Relaxed structures: Fm-3m NiO(100) on P4/nmm BaHfN2(001)

2 cells of NiO(100) on 2 of BaHfN2(001), with [011] along [110]; the film is strained by −0.5% and −0.7% in the plane and +0.6% along its normal. The learned potential PET-MAD placed the film on the substrate, for up to three pairs of terminations. DFT then relaxed up to 6 Å on each side of the interface, with the rest of the substrate held and the rest of the film rigid, and the same atoms of each slab alone.

The interface (12 Ba, 12 Hf, 24 N, 36 Ni and 36 O atoms), relaxed in r2SCAN+rVV10:
120
Lattice="4.1228 4.1228 0 -4.1228 4.1228 0 0 0 56" pbc="T T F"
Ba 0.004 2.057 6.946
Ba 0.004 6.18 6.946
N -2.068 4.116 7.294
N 2.055 4.116 7.294
Hf -2.062 4.12 9.258
Hf 2.061 4.12 9.258
N 0 4.122 9.979
N -2.06 6.182 9.981
N 2.062 6.182 9.981
N 0 8.244 9.979
Hf 0.001 2.061 10.69
Hf 0.001 6.183 10.69
N 0 2.061 12.669
N 0 6.184 12.669
Ba -2.061 4.123 12.886
Ba 2.061 4.123 12.886
Ba 0 2.061 15.418
Ba 0 6.184 15.418
N -2.061 4.123 15.636
N 2.061 4.123 15.636
Hf -2.061 4.123 17.616
Hf 2.061 4.123 17.616
N 0 0 18.33
N -2.061 2.061 18.33
N 2.061 2.061 18.33
N 0 4.123 18.33
Hf 0 2.061 19.045
Hf 0 6.184 19.045
N 0 2.061 21.025
N 0 6.184 21.025
Ba -2.061 4.123 21.242
Ba 2.061 4.123 21.242
Ba 0 2.061 23.774
Ba 0 6.184 23.774
N -2.061 4.123 23.991
N 2.061 4.123 23.991
Hf -2.062 4.124 25.98
Hf 2.061 4.124 25.98
N -0.001 0.002 26.71
N -2.062 2.063 26.71
N 2.061 2.063 26.71
N -0.001 4.125 26.71
Hf -0.001 2.064 27.45
Hf -0.001 6.187 27.45
N -0.002 2.066 29.418
N -0.002 6.189 29.418
Ba -2.063 4.127 29.624
Ba 2.06 4.127 29.624
Ni -0.004 2.069 31.581
Ni -0.004 6.192 31.581
O -0.006 0.01 32.025
O -2.067 2.071 32.025
O 2.056 2.071 32.025
O -0.006 4.132 32.025
Ni -2.057 4.122 32.347
Ni 2.066 4.122 32.347
Ni 0.001 0.003 34.194
Ni -2.06 2.065 34.194
O 0 2.066 34.238
Ni 2.063 2.065 34.194
Ni 0.001 4.126 34.194
O 0 6.188 34.238
O -2.066 4.133 34.28
O 2.056 4.133 34.28
O -0.007 0.012 36.303
O -2.068 2.074 36.303
Ni -0.007 2.073 36.291
O 2.054 2.074 36.303
Ni -2.068 4.134 36.328
O -0.007 4.135 36.303
Ni 2.055 4.134 36.328
Ni -0.007 6.196 36.291
Ni -0.013 0.018 38.389
Ni -2.074 2.079 38.389
O -0.013 2.079 38.389
Ni 2.049 2.079 38.389
O -2.074 4.14 38.389
Ni -0.013 4.141 38.389
O 2.049 4.141 38.389
O -0.013 6.202 38.389
O -0.016 0.021 40.475
O -2.078 2.083 40.475
Ni -0.016 2.083 40.475
O 2.045 2.083 40.475
Ni -2.078 4.144 40.475
O -0.016 4.144 40.475
Ni 2.045 4.144 40.475
Ni -0.016 6.205 40.475
Ni -0.02 0.025 42.562
Ni -2.081 2.086 42.562
O -0.02 2.086 42.562
Ni 2.041 2.086 42.562
O -2.081 4.148 42.562
Ni -0.02 4.148 42.562
O 2.041 4.148 42.562
O -0.02 6.209 42.562
O -0.021 0.024 44.66
O -2.082 2.085 44.66
Ni -0.02 2.085 44.678
O 2.041 2.085 44.66
Ni -2.082 4.146 44.679
O -0.02 4.147 44.66
Ni 2.041 4.146 44.678
Ni -0.02 6.208 44.679
Ni -0.021 0.023 46.789
Ni -2.083 2.084 46.789
O -0.022 2.084 46.768
Ni 2.04 2.084 46.789
O -2.083 4.146 46.77
Ni -0.021 4.145 46.789
O 2.04 4.145 46.768
O -0.021 6.207 46.77
O -0.021 0.021 48.907
O -2.082 2.083 48.907
Ni -0.02 2.083 48.894
O 2.041 2.083 48.907
Ni -2.082 4.144 48.895
O -0.021 4.144 48.907
Ni 2.041 4.144 48.894
Ni -0.021 6.206 48.895

The strained slab of Fm-3m NiO(100) alone (36 Ni and 36 O atoms), relaxed in r2SCAN+rVV10:
72
Lattice="4.1228 4.1228 0 -4.1228 4.1228 0 0 0 30.24" pbc="T T F"
O 0.002 0.002 6.77
O -2.06 2.064 6.77
Ni 0.004 2.061 6.786
O 2.063 2.064 6.77
Ni -2.057 4.123 6.786
O 0.001 4.125 6.77
Ni 2.065 4.123 6.785
Ni 0.004 6.184 6.785
Ni -0.004 0.009 8.834
Ni -2.066 2.071 8.834
O -0.006 2.072 8.849
Ni 2.057 2.071 8.834
O -2.067 4.133 8.849
Ni -0.004 4.132 8.834
O 2.056 4.133 8.849
O -0.006 6.195 8.849
O -0.005 0.011 10.941
O -2.066 2.072 10.941
Ni -0.005 2.072 10.937
O 2.056 2.072 10.941
Ni -2.066 4.134 10.937
O -0.005 4.134 10.941
Ni 2.057 4.134 10.937
Ni -0.005 6.195 10.937
Ni -0.005 0.012 13.035
Ni -2.066 2.073 13.035
O -0.005 2.073 13.035
Ni 2.057 2.073 13.035
O -2.066 4.135 13.035
Ni -0.005 4.134 13.035
O 2.057 4.135 13.035
O -0.005 6.196 13.035
O -0.008 0.015 15.121
O -2.07 2.077 15.121
Ni -0.008 2.077 15.121
O 2.053 2.077 15.121
Ni -2.07 4.138 15.121
O -0.008 4.138 15.121
Ni 2.053 4.138 15.121
Ni -0.008 6.199 15.121
Ni -0.012 0.019 17.207
Ni -2.073 2.08 17.207
O -0.012 2.08 17.207
Ni 2.05 2.08 17.207
O -2.073 4.142 17.207
Ni -0.012 4.142 17.207
O 2.05 4.142 17.207
O -0.012 6.203 17.207
O -0.013 0.018 19.306
O -2.073 2.079 19.305
Ni -0.012 2.079 19.324
O 2.049 2.079 19.306
Ni -2.073 4.14 19.324
O -0.012 4.141 19.305
Ni 2.05 4.141 19.324
Ni -0.012 6.202 19.324
Ni -0.013 0.017 21.435
Ni -2.075 2.078 21.434
O -0.014 2.078 21.413
Ni 2.048 2.078 21.435
O -2.075 4.14 21.415
Ni -0.013 4.139 21.434
O 2.048 4.139 21.413
O -0.013 6.201 21.415
Ni -0.012 2.077 23.54
Ni -2.074 4.138 23.541
Ni 2.049 4.138 23.54
Ni -0.012 6.2 23.541
O -0.012 0.015 23.552
O -2.074 2.077 23.552
O 2.049 2.077 23.552
O -0.012 4.138 23.552
